Relaxed structures: Ca3Ag2Sn2P4

In Ca3Ag2Sn2P4, every P atom was replaced by As or Sb. Each began in the structure of Ca3Ag2Sn2P4, and the atoms and the lattice relaxed within its symmetry.

Ca3Ag2Sn2P4 (P-3m1), relaxed in rev-vdW-DF2 (VASP):
{"group": "P-3m1", "cell": {"a": 4.207, "c": 16.887}, "sites": [["Ag", "2d", "1/3", "2/3", 0.1179], ["Ca", "1a", 0, 0, 0], ["Ca", "2c", 0, 0, 0.2326], ["P", "2d", "1/3", "2/3", 0.3323], ["P", "2d", "1/3", "2/3", 0.8857], ["Sn", "2d", "1/3", "2/3", 0.5866]]}

Ca3Ag2Sn2As4 (P-3m1), relaxed in rev-vdW-DF2 (VASP):
{"group": "P-3m1", "cell": {"a": 4.353, "c": 16.985}, "sites": [["Ag", "2d", "1/3", "2/3", 0.1214], ["As", "2d", "1/3", "2/3", 0.3324], ["As", "2d", "1/3", "2/3", 0.8879], ["Ca", "1a", 0, 0, 0], ["Ca", "2c", 0, 0, 0.2324], ["Sn", "2d", "1/3", "2/3", 0.5841]]}

Ca3Ag2Sn2Sb4 (P-3m1), unstable to distortion according to a learned potential, relaxed in rev-vdW-DF2 (VASP):
{"group": "P-3m1", "cell": {"a": 4.614, "c": 17.387}, "sites": [["Ag", "2d", "1/3", "2/3", 0.1357], ["Ca", "1a", 0, 0, 0], ["Ca", "2c", 0, 0, 0.2311], ["Sb", "2d", "1/3", "2/3", 0.3352], ["Sb", "2d", "1/3", "2/3", 0.8907], ["Sn", "2d", "1/3", "2/3", 0.5786]]}

Ca3Ag2Sn2As4 (P-3m1), held on the lattice of Ca3Ag2Sn2P4, relaxed in r2SCAN+rVV10 (VASP):
{"group": "P-3m1", "cell": {"a": 4.189, "c": 16.995}, "sites": [["Ag", "2d", "1/3", "2/3", 0.1221], ["As", "2d", "1/3", "2/3", 0.3366], ["As", "2d", "1/3", "2/3", 0.887], ["Ca", "1a", 0, 0, 0], ["Ca", "2c", 0, 0, 0.2343], ["Sn", "2d", "1/3", "2/3", 0.5797]]}

Ca3Ag2Sn2As4 (P-3m1), held on the lattice of Ca3Ag2Sn2P4, relaxed in rev-vdW-DF2 (VASP):
{"group": "P-3m1", "cell": {"a": 4.207, "c": 16.887}, "sites": [["Ag", "2d", "1/3", "2/3", 0.1263], ["As", "2d", "1/3", "2/3", 0.3358], ["As", "2d", "1/3", "2/3", 0.89], ["Ca", "1a", 0, 0, 0], ["Ca", "2c", 0, 0, 0.2355], ["Sn", "2d", "1/3", "2/3", 0.5784]]}
